Relaxed structures from a DFT study of an adatom of Sb on free-standing monolayer 2H-MoSe2

They can include metastable forms and reference structures, such as a clean host or a free molecule. Learned potentials proposed many of the starting structures, and made any amorphous part.

A slab (Mo36SbSe72, charge +2, net moment 1 μB), relaxed in r2SCAN+rVV10:
109
Lattice="19.822 0 0 -9.911 17.1663 0 0 0 19" pbc="T T F"
Se 6.611 1.912 6.849
Se 9.915 1.91 6.832
Se 13.218 1.912 6.843
Se 4.962 4.769 6.849
Se 8.265 4.771 6.831
Se 11.566 4.771 6.832
Se -3.305 7.625 6.846
Se 3.307 7.627 6.842
Se 6.612 7.631 6.832
Se 9.915 7.63 6.832
Se 13.215 7.629 6.837
Se -4.959 10.491 6.846
Se -1.656 10.487 6.844
Se 1.652 10.487 6.839
Se 4.961 10.493 6.837
Se 8.265 10.49 6.843
Se -0.003 13.353 6.839
Se 3.312 13.356 6.84
Se -1.652 16.216 6.842
Se 1.657 16.215 6.837
Se -0.001 1.903 6.949
Se 3.313 1.912 6.875
Se 16.518 1.915 6.87
Se -1.66 4.75 6.878
Se 1.659 4.756 6.876
Se 14.867 4.768 6.851
Se -0.002 7.611 6.857
Se 11.563 10.491 6.851
Se 9.918 13.347 6.869
Se -6.627 13.353 6.878
Se -3.32 13.359 6.857
Se 6.623 13.357 6.857
Se -8.263 16.213 6.949
Se -4.962 16.224 6.876
Se 4.968 16.222 6.858
Se 8.279 16.223 6.898
Mo 6.622 0.007 8.515
Mo 9.916 0.004 8.495
Mo 13.213 0.006 8.503
Mo 16.515 0.015 8.537
Mo 4.978 2.874 8.524
Mo 8.27 2.868 8.496
Mo 11.562 2.866 8.494
Mo 14.853 2.865 8.52
Mo 0 5.708 8.532
Mo 3.317 5.73 8.515
Mo 6.619 5.727 8.496
Mo 9.915 5.724 8.49
Mo 13.21 5.724 8.499
Mo 16.509 5.729 8.519
Mo -1.655 8.58 8.506
Mo 1.656 8.58 8.502
Mo 4.962 8.585 8.495
Mo 8.263 8.579 8.494
Mo 11.563 8.577 8.499
Mo 14.863 8.581 8.502
Mo -3.308 11.442 8.506
Mo 0 11.443 8.497
Mo 3.307 11.444 8.495
Mo 6.612 11.439 8.503
Mo 9.908 11.429 8.52
Mo 13.216 11.432 8.519
Mo -4.967 14.312 8.531
Mo -1.652 14.309 8.502
Mo 1.654 14.307 8.495
Mo 4.96 14.307 8.509
Mo 8.271 14.294 8.536
Mo 3.339 0.041 8.561
Mo 1.705 2.87 8.562
Mo 18.12 2.867 8.565
Mo 11.543 14.258 8.564
Mo 9.891 17.154 8.592
Se 3.365 1.942 10.219
Se 6.643 1.919 10.17
Se 9.917 1.911 10.154
Se 13.191 1.91 10.165
Se 16.463 1.916 10.206
Se 0.021 1.986 10.215
Se -1.678 4.803 10.193
Se 1.68 4.807 10.193
Se 4.984 4.792 10.17
Se 8.271 4.775 10.154
Se 11.558 4.771 10.154
Se 14.846 4.781 10.172
Se -3.311 7.642 10.168
Se 0.002 7.638 10.168
Se 3.315 7.646 10.163
Se 6.614 7.632 10.154
Se 9.911 7.623 10.154
Se 13.211 7.627 10.16
Se -4.948 10.477 10.168
Se -1.648 10.492 10.16
Se 1.654 10.493 10.155
Se 4.954 10.488 10.156
Se 8.25 10.468 10.165
Se 11.564 10.466 10.171
Se -6.59 13.311 10.193
Se -3.295 13.348 10.168
Se 3.3 13.349 10.157
Se 6.595 13.332 10.172
Se 9.891 13.299 10.206
Se 0.004 13.351 10.155
Se -8.18 16.19 10.215
Se -4.908 16.217 10.192
Se -1.631 16.214 10.163
Se 1.649 16.212 10.156
Se 4.933 16.211 10.172
Se 8.204 16.18 10.212
Sb 0.569 0.327 12.169

A slab (Mo36SbSe72, net moment 1 μB), relaxed in r2SCAN+rVV10:
109
Lattice="19.822 0 0 -9.911 17.1663 0 0 0 19" pbc="T T F"
Se 0.004 1.915 6.612
Se 3.304 1.907 6.622
Se 6.608 1.907 6.62
Se 9.911 1.907 6.619
Se 13.215 1.908 6.619
Se 16.516 1.92 6.603
Se -1.651 4.766 6.626
Se 1.653 4.772 6.62
Se 4.956 4.769 6.619
Se 8.26 4.768 6.619
Se 11.564 4.769 6.618
Se 14.867 4.772 6.619
Se -3.302 7.629 6.623
Se 0 7.629 6.624
Se 3.303 7.63 6.622
Se 6.607 7.629 6.618
Se 9.913 7.629 6.618
Se 13.217 7.63 6.621
Se -4.954 10.491 6.623
Se -1.651 10.49 6.625
Se 1.651 10.49 6.623
Se 4.952 10.487 6.618
Se 8.26 10.489 6.617
Se 11.567 10.488 6.619
Se 6.597 13.34 6.603
Se 9.923 13.341 6.6
Se -6.607 13.353 6.625
Se -3.303 13.351 6.624
Se 0 13.35 6.623
Se 3.303 13.351 6.623
Se -8.249 16.212 6.614
Se -4.951 16.211 6.621
Se -1.652 16.211 6.622
Se 1.648 16.211 6.619
Se 4.943 16.211 6.608
Se 8.261 16.215 6.639
Mo 0.032 0.021 8.275
Mo 6.609 0 8.279
Mo 9.911 0.001 8.278
Mo 16.486 0.028 8.26
Mo 1.649 2.867 8.276
Mo 4.958 2.862 8.277
Mo 8.26 2.861 8.276
Mo 11.562 2.862 8.275
Mo 14.871 2.864 8.273
Mo 18.169 2.851 8.278
Mo -3.305 5.722 8.28
Mo 0.003 5.721 8.28
Mo 3.305 5.722 8.278
Mo 6.608 5.722 8.276
Mo 9.912 5.722 8.276
Mo 13.214 5.722 8.277
Mo -4.954 8.583 8.28
Mo -1.651 8.582 8.282
Mo 1.652 8.583 8.28
Mo 4.956 8.582 8.277
Mo 8.26 8.581 8.274
Mo 11.563 8.582 8.277
Mo -6.607 11.443 8.279
Mo -3.304 11.444 8.282
Mo 0.001 11.444 8.282
Mo 3.304 11.442 8.278
Mo 6.605 11.443 8.273
Mo 9.915 11.446 8.272
Mo -4.954 14.307 8.281
Mo -1.651 14.304 8.281
Mo 1.651 14.306 8.279
Mo 4.963 14.308 8.272
Mo 8.265 14.26 8.251
Mo 11.554 14.307 8.276
Mo -6.602 17.162 8.277
Mo 3.3 17.164 8.275
Se 0.005 1.912 9.942
Se 3.306 1.908 9.932
Se 6.609 1.909 9.935
Se 9.912 1.909 9.934
Se 13.215 1.908 9.931
Se 16.515 1.904 9.939
Se -1.652 4.763 9.935
Se 1.655 4.77 9.938
Se 4.958 4.769 9.934
Se 8.26 4.769 9.933
Se 11.563 4.768 9.934
Se 14.866 4.768 9.935
Se -3.304 7.628 9.938
Se 0.001 7.628 9.939
Se 3.306 7.629 9.936
Se 6.609 7.629 9.933
Se 9.911 7.629 9.933
Se 13.214 7.629 9.935
Se -4.956 10.49 9.938
Se -1.651 10.49 9.939
Se 1.654 10.49 9.938
Se 4.957 10.489 9.934
Se 8.26 10.49 9.93
Se 11.561 10.49 9.934
Se 6.615 13.348 9.931
Se -6.613 13.353 9.934
Se -3.304 13.352 9.939
Se 0.002 13.352 9.939
Se 3.31 13.354 9.932
Se 9.903 13.35 9.935
Se -8.251 16.214 9.94
Se -4.951 16.213 9.938
Se -1.651 16.214 9.936
Se 1.65 16.214 9.936
Se 4.953 16.218 9.933
Se 8.256 16.209 9.878
Sb 8.322 16.255 12.4

A slab (Mo36SbSe72, charge +1, net moment 2 μB), relaxed in r2SCAN+rVV10:
109
Lattice="19.822 0 0 -9.911 17.1663 0 0 0 19" pbc="T T F"
Se 0.009 1.915 6.597
Se 3.308 1.91 6.598
Se 6.609 1.909 6.589
Se 9.911 1.909 6.589
Se 13.212 1.909 6.598
Se 16.511 1.915 6.596
Se -1.651 4.763 6.6
Se 1.656 4.77 6.594
Se 4.958 4.769 6.589
Se 8.26 4.768 6.588
Se 11.562 4.769 6.589
Se 14.864 4.771 6.593
Se -3.303 7.628 6.591
Se 0.001 7.628 6.591
Se 3.305 7.629 6.591
Se 6.609 7.628 6.589
Se 9.911 7.628 6.589
Se 13.215 7.629 6.591
Se -4.956 10.491 6.592
Se -1.651 10.491 6.591
Se 1.654 10.491 6.591
Se 4.956 10.487 6.593
Se 8.26 10.487 6.597
Se 11.564 10.487 6.593
Se 6.605 13.341 6.594
Se 9.914 13.34 6.595
Se -6.61 13.354 6.6
Se -3.304 13.353 6.591
Se 0.002 13.353 6.591
Se 3.308 13.354 6.599
Se -8.249 16.216 6.596
Se -4.952 16.215 6.594
Se -1.651 16.214 6.591
Se 1.649 16.215 6.593
Se 4.946 16.216 6.596
Se 8.26 16.213 6.641
Mo 6.61 0.003 8.25
Mo 9.909 0.003 8.249
Mo 8.26 2.862 8.247
Mo 3.308 5.723 8.25
Mo 6.609 5.722 8.247
Mo 9.911 5.722 8.247
Mo 13.212 5.723 8.249
Mo -4.955 8.583 8.249
Mo -1.651 8.582 8.249
Mo 1.653 8.583 8.249
Mo 4.958 8.58 8.249
Mo 8.26 8.577 8.25
Mo 11.562 8.58 8.249
Mo -3.304 11.445 8.249
Mo 0.002 11.445 8.248
Mo -1.651 14.306 8.249
Mo 0.044 0.025 8.262
Mo 3.313 0.001 8.258
Mo 13.207 0 8.257
Mo 16.476 0.025 8.261
Mo 1.657 2.869 8.259
Mo 4.961 2.864 8.251
Mo 11.559 2.864 8.25
Mo 14.863 2.869 8.257
Mo 18.171 2.853 8.26
Mo 0.004 5.722 8.253
Mo 16.516 5.722 8.252
Mo 3.306 11.442 8.251
Mo 6.604 11.437 8.256
Mo 9.916 11.436 8.257
Mo 13.213 11.442 8.252
Mo -4.953 14.308 8.252
Mo 1.651 14.309 8.252
Mo 4.963 14.309 8.259
Mo 8.26 14.254 8.26
Mo 11.557 14.309 8.259
Se 8.259 16.211 9.826
Se 0.013 1.927 9.923
Se 3.316 1.914 9.913
Se 6.612 1.91 9.908
Se 9.908 1.91 9.908
Se 13.204 1.914 9.912
Se 16.506 1.927 9.922
Se -1.651 4.771 9.91
Se 1.659 4.779 9.912
Se 4.961 4.771 9.908
Se 8.26 4.768 9.905
Se 11.559 4.771 9.908
Se 14.861 4.778 9.912
Se -3.303 7.631 9.908
Se 0.001 7.631 9.908
Se 3.305 7.63 9.907
Se 6.608 7.625 9.908
Se 9.911 7.625 9.908
Se 13.215 7.63 9.907
Se -4.953 10.49 9.908
Se -1.651 10.491 9.905
Se 1.651 10.49 9.907
Se 4.951 10.481 9.911
Se 8.26 10.477 9.911
Se 11.569 10.48 9.912
Se 6.598 13.331 9.922
Se 9.921 13.331 9.921
Se -6.604 13.351 9.909
Se -3.301 13.351 9.908
Se -0.001 13.351 9.907
Se 3.302 13.35 9.909
Se -8.235 16.214 9.923
Se -4.943 16.214 9.912
Se -1.651 16.213 9.907
Se 1.641 16.214 9.911
Se 4.934 16.214 9.921
Sb 8.237 16.19 12.412

A slab (Mo36SbSe72, charge +1), relaxed in r2SCAN+rVV10:
109
Lattice="19.822 0 0 -9.911 17.1663 0 0 0 19" pbc="T T F"
Se -0.002 1.907 6.814
Se 3.308 1.917 6.785
Se 6.617 1.912 6.781
Se 9.92 1.912 6.793
Se 13.22 1.91 6.815
Se 16.511 1.893 6.837
Se -1.659 4.754 6.818
Se 1.649 4.77 6.794
Se 4.961 4.775 6.783
Se 8.269 4.773 6.793
Se 11.567 4.77 6.809
Se 14.865 4.764 6.82
Se -3.313 7.624 6.813
Se -0.008 7.623 6.797
Se 3.304 7.629 6.786
Se 6.617 7.631 6.794
Se 9.917 7.632 6.815
Se 13.211 7.63 6.82
Se -4.971 10.491 6.819
Se -1.661 10.486 6.797
Se 1.649 10.488 6.785
Se 4.959 10.487 6.788
Se 8.275 10.488 6.816
Se 11.547 10.491 6.837
Se -6.609 13.35 6.815
Se -3.304 13.348 6.794
Se 0 13.351 6.786
Se 3.303 13.356 6.788
Se 6.609 13.352 6.792
Se -8.245 16.22 6.791
Se -4.944 16.211 6.785
Se -1.643 16.213 6.784
Se 1.659 16.219 6.794
Se 4.962 16.227 6.817
Se 9.914 13.345 6.862
Se 8.255 16.218 6.862
Mo 3.325 0.012 8.445
Mo 6.618 0.005 8.439
Mo 9.913 0.002 8.448
Mo 4.966 2.867 8.439
Mo 8.263 2.863 8.446
Mo 3.307 5.723 8.445
Mo 6.611 5.722 8.448
Mo 1.652 8.582 8.446
Mo 4.957 8.58 8.446
Mo -0.001 11.444 8.446
Mo 3.302 11.443 8.442
Mo -1.649 14.307 8.445
Mo 1.65 14.307 8.447
Mo 0.052 0.001 8.474
Mo 13.208 0 8.471
Mo 16.489 -0.001 8.512
Mo 18.169 2.849 8.485
Mo 1.661 2.867 8.456
Mo 11.562 2.862 8.465
Mo 14.862 2.863 8.485
Mo 0.002 5.719 8.46
Mo 9.912 5.72 8.465
Mo 13.212 5.72 8.475
Mo 16.516 5.719 8.475
Mo -1.654 8.581 8.459
Mo 8.256 8.577 8.471
Mo 11.562 8.578 8.485
Mo 14.863 8.582 8.475
Mo -3.305 11.447 8.46
Mo 6.605 11.442 8.454
Mo 9.896 11.419 8.512
Mo 13.203 11.449 8.485
Mo -8.232 14.349 8.474
Mo -4.945 14.309 8.456
Mo 4.953 14.303 8.454
Mo 8.224 14.284 8.48
Se 0.027 1.917 10.128
Se 3.326 1.92 10.104
Se 6.613 1.91 10.099
Se 9.904 1.905 10.111
Se 13.2 1.907 10.133
Se 16.506 1.923 10.15
Se -1.645 4.77 10.13
Se 1.663 4.775 10.112
Se 4.959 4.769 10.102
Se 8.254 4.763 10.111
Se 11.557 4.764 10.127
Se 14.863 4.775 10.137
Se -3.299 7.632 10.128
Se 0.005 7.631 10.112
Se 3.303 7.629 10.103
Se 6.595 7.618 10.113
Se 9.904 7.617 10.133
Se 13.219 7.622 10.137
Se -4.95 10.495 10.13
Se -1.647 10.493 10.112
Se 1.652 10.49 10.101
Se 4.945 10.484 10.105
Se 8.229 10.467 10.139
Se 3.293 13.345 10.105
Se 6.574 13.331 10.116
Se -6.586 13.37 10.128
Se -3.292 13.357 10.112
Se 0 13.351 10.103
Se -8.206 16.243 10.127
Se -4.933 16.224 10.105
Se -1.649 16.215 10.102
Se 1.637 16.207 10.113
Se 4.921 16.197 10.139
Se 11.57 10.471 10.15
Se 9.934 13.386 10.152
Se 8.301 16.215 10.152
Sb 9.102 14.792 12.219

A slab (Mo36SbSe72, charge +1, net moment 4 μB), relaxed in r2SCAN+rVV10:
109
Lattice="19.822 0 0 -9.911 17.1663 0 0 0 19" pbc="T T F"
Se -0.001 1.925 6.286
Se 3.306 1.925 6.286
Se 6.607 1.922 6.286
Se 9.91 1.925 6.286
Se 13.217 1.925 6.286
Se 16.518 1.921 6.287
Se -1.65 4.785 6.286
Se 1.652 4.783 6.286
Se 4.954 4.786 6.286
Se 8.261 4.786 6.286
Se 11.563 4.783 6.286
Se 14.865 4.786 6.286
Se -3.304 7.644 6.286
Se -0.001 7.647 6.286
Se 3.306 7.647 6.286
Se 6.607 7.644 6.286
Se 9.91 7.647 6.286
Se 13.217 7.647 6.286
Se -4.958 10.509 6.287
Se -1.65 10.508 6.286
Se 1.652 10.505 6.286
Se 4.955 10.509 6.287
Se 8.262 10.508 6.287
Se 11.562 10.505 6.287
Se -6.606 13.37 6.287
Se -3.304 13.366 6.286
Se -0.001 13.37 6.286
Se 3.307 13.37 6.287
Se 6.609 13.367 6.289
Se 9.908 13.371 6.289
Se -8.259 16.227 6.287
Se -4.957 16.231 6.286
Se -1.65 16.23 6.286
Se 1.652 16.227 6.286
Se 4.954 16.231 6.287
Se 8.261 16.228 6.288
Mo 0.004 0.019 7.945
Mo 3.302 0.018 7.945
Mo 6.608 0.014 7.945
Mo 9.913 0.018 7.945
Mo 13.212 0.018 7.945
Mo 16.518 0.014 7.945
Mo -1.654 2.878 7.945
Mo 1.653 2.875 7.945
Mo 4.958 2.88 7.945
Mo 8.257 2.879 7.945
Mo 11.563 2.875 7.945
Mo 14.868 2.88 7.945
Mo -3.303 5.736 7.945
Mo 0.002 5.74 7.945
Mo 3.301 5.74 7.945
Mo 6.608 5.736 7.945
Mo 9.914 5.74 7.945
Mo 13.212 5.74 7.945
Mo -4.953 8.602 7.945
Mo -1.654 8.601 7.945
Mo 1.652 8.597 7.945
Mo 4.958 8.601 7.945
Mo 8.257 8.6 7.945
Mo 11.564 8.597 7.945
Mo -6.61 11.462 7.946
Mo -3.303 11.458 7.945
Mo 0.003 11.463 7.945
Mo 3.302 11.462 7.945
Mo 6.609 11.457 7.945
Mo 9.913 11.462 7.946
Mo -8.258 14.32 7.946
Mo -4.953 14.324 7.945
Mo -1.654 14.323 7.945
Mo 1.652 14.32 7.945
Mo 4.958 14.325 7.945
Mo 8.257 14.323 7.951
Se -0.001 1.926 9.604
Se 3.306 1.925 9.604
Se 6.608 1.922 9.604
Se 9.909 1.925 9.604
Se 13.216 1.925 9.604
Se 16.518 1.922 9.604
Se -1.65 4.786 9.604
Se 1.652 4.783 9.604
Se 4.954 4.786 9.604
Se 8.261 4.786 9.603
Se 11.563 4.783 9.604
Se 14.865 4.787 9.604
Se -3.304 7.644 9.604
Se -0.001 7.647 9.604
Se 3.306 7.647 9.604
Se 6.607 7.643 9.604
Se 9.91 7.647 9.604
Se 13.217 7.647 9.604
Se -4.957 10.509 9.604
Se -1.649 10.508 9.604
Se 1.652 10.505 9.604
Se 4.954 10.508 9.604
Se 8.261 10.506 9.606
Se 11.563 10.505 9.605
Se -6.605 13.369 9.605
Se -3.303 13.366 9.604
Se -0.002 13.37 9.604
Se 3.305 13.369 9.604
Se 6.606 13.365 9.607
Se 9.91 13.369 9.607
Se -8.258 16.228 9.606
Se -4.956 16.231 9.604
Se -1.65 16.23 9.604
Se 1.651 16.228 9.604
Se 4.952 16.232 9.607
Se 8.262 16.232 9.607
Sb 8.233 14.346 12.714

A slab (Mo36SbSe72, charge +1, net moment 2 μB), relaxed in HSE06:
109
Lattice="19.6876 0 0 -9.8438 17.05 0 0 0 19" pbc="T T F"
Se 0.007 1.898 6.593
Se 3.283 1.895 6.591
Se 6.563 1.895 6.581
Se 9.843 1.895 6.581
Se 13.123 1.895 6.592
Se 16.399 1.898 6.594
Se -1.641 4.73 6.592
Se 1.644 4.737 6.585
Se 4.924 4.736 6.581
Se 8.203 4.736 6.58
Se 11.482 4.736 6.582
Se 14.762 4.737 6.586
Se -3.282 7.576 6.583
Se 0.001 7.576 6.583
Se 3.282 7.578 6.583
Se 6.563 7.577 6.583
Se 9.843 7.577 6.583
Se 13.124 7.577 6.583
Se -4.924 10.42 6.584
Se -1.641 10.419 6.583
Se 1.643 10.42 6.584
Se 4.923 10.416 6.588
Se 8.203 10.417 6.594
Se 11.483 10.416 6.588
Se -6.568 13.263 6.594
Se -3.283 13.262 6.583
Se 0.002 13.262 6.584
Se 3.287 13.263 6.594
Se 6.562 13.252 6.596
Se 9.844 13.252 6.596
Se -8.196 16.106 6.594
Se -4.92 16.104 6.586
Se -1.641 16.103 6.582
Se 1.638 16.104 6.587
Se 4.914 16.106 6.595
Se 8.203 16.102 6.644
Mo 3.29 -0.001 8.244
Mo 6.565 0.002 8.234
Mo 9.841 0.002 8.235
Mo 13.116 -0.001 8.245
Mo 1.645 2.849 8.244
Mo 4.927 2.844 8.235
Mo 8.203 2.842 8.232
Mo 11.48 2.844 8.236
Mo 14.761 2.849 8.244
Mo 18.047 2.835 8.248
Mo 0.003 5.683 8.237
Mo 3.284 5.684 8.234
Mo 6.563 5.683 8.233
Mo 9.843 5.682 8.233
Mo 13.122 5.684 8.234
Mo 16.403 5.683 8.237
Mo -4.923 8.524 8.234
Mo -1.641 8.523 8.233
Mo 1.641 8.524 8.234
Mo 4.923 8.521 8.236
Mo 8.203 8.519 8.238
Mo 11.483 8.521 8.236
Mo -3.282 11.367 8.233
Mo 0.001 11.367 8.234
Mo 3.283 11.364 8.239
Mo 6.558 11.359 8.247
Mo 9.848 11.359 8.247
Mo 13.123 11.364 8.239
Mo -4.92 14.211 8.238
Mo -1.641 14.209 8.234
Mo 1.639 14.21 8.239
Mo 11.479 14.211 8.249
Mo 0.041 0.023 8.256
Mo 16.365 0.024 8.256
Mo 4.927 14.211 8.25
Mo 8.203 14.161 8.258
Se 8.203 16.104 9.823
Se 0.014 1.918 9.903
Se 3.294 1.901 9.89
Se 6.567 1.896 9.885
Se 9.839 1.896 9.886
Se 13.112 1.902 9.891
Se 16.392 1.918 9.903
Se -1.641 4.742 9.888
Se 1.647 4.747 9.89
Se 4.926 4.738 9.885
Se 8.203 4.735 9.883
Se 11.48 4.738 9.886
Se 14.759 4.747 9.89
Se -3.282 7.58 9.885
Se 0 7.58 9.885
Se 3.281 7.577 9.885
Se 6.562 7.572 9.887
Se 9.844 7.572 9.887
Se 13.125 7.577 9.885
Se -4.92 10.417 9.886
Se -1.641 10.419 9.883
Se 1.638 10.417 9.886
Se 4.915 10.407 9.892
Se 8.203 10.405 9.894
Se 11.492 10.407 9.892
Se 6.549 13.237 9.906
Se 9.857 13.238 9.906
Se -6.557 13.258 9.89
Se -3.279 13.26 9.886
Se -0.003 13.259 9.886
Se 3.275 13.258 9.891
Se -8.176 16.103 9.904
Se -4.909 16.103 9.89
Se -1.641 16.103 9.885
Se 1.627 16.103 9.891
Se 4.895 16.103 9.905
Sb 8.2 16.106 12.42

A slab (Mo36SbSe72, net moment 1 μB), relaxed in HSE06:
109
Lattice="19.6876 0 0 -9.8438 17.05 0 0 0 19" pbc="T T F"
Se 0.004 1.9 6.61
Se 3.281 1.894 6.617
Se 6.563 1.894 6.613
Se 9.844 1.894 6.612
Se 13.125 1.895 6.614
Se 16.404 1.905 6.601
Se -1.64 4.733 6.62
Se 1.641 4.739 6.614
Se 4.922 4.737 6.613
Se 8.203 4.736 6.612
Se 11.485 4.737 6.612
Se 14.766 4.739 6.613
Se -3.28 7.578 6.616
Se -0.001 7.577 6.617
Se 3.28 7.578 6.615
Se 6.562 7.578 6.612
Se 9.845 7.577 6.611
Se 13.127 7.578 6.614
Se -4.921 10.42 6.616
Se -1.641 10.419 6.618
Se 1.639 10.419 6.616
Se 4.919 10.417 6.612
Se 8.204 10.419 6.612
Se 11.488 10.417 6.613
Se -6.564 13.263 6.619
Se -3.282 13.26 6.617
Se -0.001 13.26 6.617
Se 3.281 13.261 6.617
Se 6.554 13.251 6.601
Se 9.853 13.253 6.598
Se -8.196 16.103 6.611
Se -4.919 16.102 6.614
Se -1.641 16.101 6.615
Se 1.637 16.101 6.613
Se 4.911 16.101 6.604
Se 8.206 16.105 6.635
Mo 8.209 14.168 8.246
Mo 0.029 0.018 8.267
Mo 6.563 0.001 8.265
Mo 9.843 0.001 8.264
Mo 16.377 0.025 8.251
Mo 1.638 2.847 8.265
Mo 4.924 2.843 8.263
Mo 8.204 2.842 8.263
Mo 11.484 2.843 8.262
Mo 14.77 2.844 8.262
Mo 18.045 2.832 8.267
Mo -3.283 5.683 8.266
Mo 0.002 5.683 8.267
Mo 3.282 5.684 8.264
Mo 6.563 5.684 8.262
Mo 9.844 5.684 8.262
Mo 13.125 5.683 8.264
Mo -4.921 8.525 8.266
Mo -1.641 8.524 8.268
Mo 1.64 8.525 8.267
Mo 4.922 8.524 8.263
Mo 8.204 8.524 8.261
Mo 11.484 8.524 8.263
Mo -6.563 11.365 8.265
Mo -3.282 11.367 8.268
Mo 0 11.367 8.267
Mo 3.282 11.365 8.265
Mo 6.559 11.365 8.261
Mo 9.848 11.369 8.26
Mo -4.921 14.21 8.267
Mo -1.641 14.208 8.267
Mo 1.639 14.209 8.266
Mo 4.928 14.211 8.261
Mo 11.476 14.21 8.265
Mo -6.558 17.045 8.265
Mo 3.277 17.047 8.262
Se 0.006 1.901 9.923
Se 3.284 1.896 9.912
Se 6.564 1.896 9.914
Se 9.844 1.896 9.913
Se 13.124 1.896 9.911
Se 16.402 1.891 9.92
Se -1.642 4.732 9.915
Se 1.643 4.739 9.917
Se 4.924 4.737 9.914
Se 8.204 4.737 9.912
Se 11.484 4.736 9.913
Se 14.764 4.736 9.915
Se -3.282 7.577 9.917
Se 0 7.577 9.918
Se 3.283 7.578 9.915
Se 6.564 7.578 9.912
Se 9.843 7.577 9.912
Se 13.124 7.577 9.914
Se -4.923 10.419 9.917
Se -1.641 10.419 9.917
Se 1.642 10.419 9.917
Se 4.923 10.417 9.914
Se 8.204 10.418 9.91
Se 11.483 10.419 9.914
Se -6.567 13.262 9.914
Se -3.282 13.261 9.918
Se 0.001 13.261 9.917
Se 3.286 13.263 9.911
Se 6.568 13.256 9.913
Se 9.837 13.259 9.918
Se -8.193 16.103 9.921
Se -4.918 16.103 9.917
Se -1.64 16.104 9.915
Se 1.638 16.104 9.915
Se 4.918 16.108 9.914
Se 8.199 16.099 9.867
Sb 8.259 16.15 12.402

A slab (Mo36SbSe72, charge +2, net moment 1 μB), relaxed in HSE06:
109
Lattice="19.6876 0 0 -9.8438 17.05 0 0 0 19" pbc="T T F"
Se 0.004 1.897 6.577
Se 3.283 1.894 6.571
Se 6.561 1.893 6.558
Se 9.843 1.897 6.559
Se 13.127 1.894 6.569
Se 16.399 1.894 6.576
Se -1.638 4.728 6.571
Se 1.641 4.733 6.563
Se 4.921 4.738 6.558
Se 8.206 4.736 6.555
Se 11.482 4.734 6.558
Se 14.763 4.736 6.565
Se -3.283 7.573 6.558
Se -0.001 7.577 6.56
Se 3.284 7.577 6.558
Se 6.562 7.576 6.559
Se 9.842 7.579 6.557
Se 13.127 7.577 6.558
Se -4.925 10.422 6.559
Se -1.638 10.419 6.558
Se 1.642 10.419 6.561
Se 4.923 10.421 6.564
Se 8.205 10.419 6.57
Se 11.481 10.416 6.564
Se -6.568 13.265 6.572
Se -3.285 13.261 6.559
Se 0.002 13.265 6.56
Se 3.29 13.265 6.57
Se 6.563 13.254 6.578
Se 9.841 13.257 6.575
Se -8.201 16.105 6.576
Se -4.923 16.107 6.563
Se -1.638 16.103 6.558
Se 1.64 16.103 6.565
Se 4.917 16.109 6.577
Se 8.205 16.102 6.628
Mo 0.04 0.023 8.244
Mo 6.566 -0.001 8.213
Mo 9.842 0.004 8.213
Mo 13.115 0.001 8.226
Mo 16.37 0.021 8.244
Mo 1.646 2.848 8.226
Mo 4.928 2.846 8.214
Mo 8.2 2.843 8.21
Mo 11.484 2.841 8.215
Mo 14.762 2.849 8.226
Mo 18.043 2.835 8.231
Mo -3.281 5.682 8.216
Mo 0.005 5.684 8.216
Mo 3.28 5.684 8.213
Mo 6.566 5.68 8.21
Mo 9.844 5.686 8.21
Mo 13.119 5.685 8.212
Mo -4.921 8.527 8.211
Mo -1.645 8.524 8.21
Mo 1.644 8.522 8.211
Mo 4.922 8.526 8.213
Mo 8.202 8.52 8.215
Mo 11.485 8.519 8.212
Mo -3.28 11.364 8.21
Mo 0.001 11.37 8.211
Mo 3.281 11.365 8.217
Mo 6.559 11.356 8.226
Mo 9.849 11.364 8.226
Mo 13.122 11.362 8.216
Mo -4.918 14.214 8.216
Mo -1.643 14.209 8.211
Mo 1.642 14.207 8.217
Mo 4.926 14.213 8.232
Mo 8.203 14.164 8.244
Mo 11.478 14.21 8.231
Mo -6.557 17.048 8.226
Se 8.206 16.103 9.825
Se 0.013 1.92 9.888
Se 3.296 1.901 9.872
Se 6.566 1.894 9.865
Se 9.839 1.898 9.864
Se 13.115 1.902 9.874
Se 16.391 1.917 9.889
Se -1.639 4.744 9.871
Se 1.646 4.746 9.872
Se 4.925 4.741 9.865
Se 8.206 4.736 9.863
Se 11.479 4.737 9.865
Se 14.758 4.749 9.869
Se -3.283 7.579 9.865
Se -0.001 7.583 9.864
Se 3.283 7.577 9.865
Se 6.561 7.571 9.864
Se 9.844 7.575 9.866
Se 13.128 7.578 9.864
Se -4.92 10.419 9.865
Se -1.639 10.419 9.862
Se 1.637 10.416 9.864
Se 4.914 10.41 9.872
Se 8.205 10.404 9.873
Se 11.49 10.405 9.871
Se 6.547 13.236 9.888
Se 9.858 13.239 9.89
Se -6.554 13.257 9.869
Se -3.28 13.257 9.865
Se -0.004 13.262 9.865
Se 3.276 13.257 9.873
Se -8.176 16.1 9.89
Se -4.909 16.104 9.872
Se -1.639 16.102 9.865
Se 1.626 16.101 9.871
Se 4.893 16.105 9.889
Sb 8.232 16.102 12.445
